Relaxed structures from a DFT study of interstitial H at the (103)[010] symmetric tilt grain boundary in C11b MoSi2

They can include metastable forms and reference structures, such as a clean host or a free molecule. Learned potentials proposed many of the starting structures, and made any amorphous part.

A slab (HMo60Si120), relaxed in r2SCAN with the first 15 atoms held:
181
Lattice="8.0044 6.1925 0 -8.0044 6.1925 0 0 0 35.27" pbc="T T F"
Si -2.403 2.334 18.648
Si 0.799 2.334 18.648
Mo -4.004 4.343 18.646
Mo -0.802 4.343 18.646
Mo 2.4 4.343 18.646
Mo 5.601 4.343 18.646
Si -5.604 6.364 18.648
Si -2.403 6.364 18.648
Si 0.799 6.364 18.648
Si 4 6.364 18.648
Si 7.202 6.364 18.648
Si -4.004 8.526 18.648
Si -0.802 8.526 18.648
Si 2.4 8.526 18.648
Mo 0.799 10.535 18.646
Si -2.4 3.867 6.496
Si 0.802 3.867 6.496
Si 4.003 3.867 6.496
Si -0.798 10.06 6.496
Si 2.403 10.06 6.496
Mo -0.796 1.835 6.613
Si -7.204 6.068 6.578
Si -4.001 6.068 6.578
Si -0.8 6.069 6.578
Si 2.402 6.068 6.577
Si 5.604 6.069 6.579
Mo -5.599 8.027 6.613
Mo -2.397 8.027 6.612
Mo 0.805 8.027 6.613
Mo 4.007 8.027 6.613
Si -2.399 2.271 8.514
Si 0.802 2.271 8.514
Mo -4.003 4.356 8.529
Mo -0.801 4.356 8.529
Mo 2.401 4.356 8.529
Mo 5.603 4.356 8.529
Si -5.602 6.413 8.54
Si -2.4 6.413 8.54
Si 0.802 6.413 8.54
Si 4.003 6.413 8.54
Si 7.205 6.413 8.541
Si -4 8.464 8.514
Si -0.798 8.464 8.514
Si 2.403 8.464 8.514
Mo 0.8 10.548 8.529
Si -5.602 4.768 10.54
Si -2.401 4.768 10.54
Si 0.801 4.768 10.54
Si 4.003 4.768 10.54
Si -0.8 10.96 10.54
Mo 0.801 0.631 10.582
Si -0.8 2.689 10.563
Si 2.402 2.689 10.563
Mo -4.002 6.824 10.582
Mo -0.8 6.824 10.582
Mo 2.402 6.824 10.582
Mo 5.604 6.824 10.582
Si -2.401 8.882 10.563
Si 0.801 8.881 10.563
Si 4.003 8.881 10.563
Si -0.8 1.048 12.569
Mo -2.401 3.104 12.587
Mo 0.801 3.104 12.587
Mo 4.003 3.104 12.587
Si -4.002 5.161 12.593
Si -0.8 5.161 12.593
Si 2.402 5.161 12.593
Si 5.604 5.161 12.593
Si -5.602 7.24 12.569
Si -2.401 7.24 12.569
Si 0.801 7.24 12.569
Si 4.003 7.24 12.569
Mo -0.8 9.297 12.587
Mo 2.402 9.297 12.587
Si 0.801 11.353 12.593
Si 0.801 1.442 14.616
Si -4.002 3.527 14.589
Si -0.8 3.527 14.589
Si 2.402 3.527 14.589
Mo -5.603 5.584 14.612
Mo -2.401 5.584 14.613
Mo 0.801 5.584 14.612
Mo 4.003 5.584 14.612
Mo 7.204 5.584 14.613
Si -4.002 7.635 14.616
Si -0.8 7.635 14.616
Si 2.401 7.635 14.616
Si 5.603 7.635 14.616
Si -2.401 9.72 14.589
Si 0.801 9.72 14.589
Mo -0.799 1.863 16.63
Mo 2.402 1.863 16.629
Si -2.401 3.919 16.626
Si 0.8 3.919 16.626
Si 4.002 3.919 16.626
Si -7.204 5.997 16.627
Si -4.002 5.997 16.627
Si -0.8 5.997 16.627
Si 2.401 5.997 16.627
Si 5.603 5.997 16.627
Mo -2.4 8.055 16.63
Mo 0.802 8.055 16.629
Mo 4.003 8.056 16.629
Si -0.8 10.111 16.626
Si 2.401 10.111 16.626
Mo -0.805 1.863 20.662
Mo 2.397 1.863 20.662
Si -2.405 3.92 20.668
Si 0.797 3.92 20.668
Si 3.999 3.92 20.668
Si -7.207 5.998 20.669
Si -4.006 5.998 20.669
Si -0.804 5.998 20.669
Si 2.398 5.998 20.669
Si 5.6 5.998 20.669
Mo -2.406 8.055 20.662
Mo 0.796 8.055 20.662
Mo 3.997 8.055 20.662
Si -0.803 10.113 20.668
Si 2.398 10.113 20.668
Si 0.798 1.442 22.683
Si -4.007 3.526 22.703
Si -0.804 3.525 22.703
Si 2.398 3.526 22.703
Mo -5.606 5.585 22.685
Mo -2.405 5.585 22.685
Mo 0.797 5.584 22.684
Mo 3.999 5.584 22.684
Mo 7.202 5.585 22.685
Si -4.006 7.635 22.683
Si -0.804 7.635 22.682
Si 2.398 7.635 22.683
Si 5.6 7.635 22.682
Si -2.404 9.717 22.704
Si 0.799 9.719 22.703
Si -0.8 1.049 24.734
Mo -2.406 3.111 24.688
Mo 0.797 3.109 24.69
Mo 3.999 3.109 24.69
Si -4.007 5.169 24.71
Si -0.804 5.171 24.705
Si 2.398 5.167 24.708
Si 5.601 5.171 24.705
Si -5.606 7.245 24.738
Si -2.408 7.242 24.734
Si 0.797 7.247 24.732
Si 3.999 7.246 24.732
Mo -0.802 9.303 24.688
Mo 2.398 9.303 24.692
Si 0.799 11.361 24.71
Si -0.82 2.721 26.699
Si 2.398 2.697 26.731
Mo -0.81 6.837 26.743
Mo 2.398 6.83 26.741
Mo 5.606 6.837 26.744
Si -2.388 8.913 26.699
Si 0.799 8.884 26.735
Si 3.997 8.884 26.735
Mo 0.798 0.648 26.758
Si -5.606 4.74 26.762
Si -2.409 4.754 26.758
Si 0.804 4.752 26.754
Si 3.993 4.752 26.755
Mo -4.006 6.84 26.758
Si -0.797 10.946 26.758
Si -2.384 2.353 28.689
Si 0.677 2.359 28.674
Mo -3.993 4.289 28.661
Mo -0.803 4.33 28.654
Mo 2.399 4.258 28.665
Si -0.827 8.544 28.69
Si 2.397 8.523 28.708
Si -3.888 8.555 28.671
Mo -2.402 10.524 28.656
Mo 0.787 10.481 28.662
Si -5.605 6.237 28.797
Si -2.417 6.345 28.795
Si 0.813 6.328 28.778
Si 3.986 6.329 28.778
Si 7.22 6.345 28.795
H 2.391 2.613 29.505
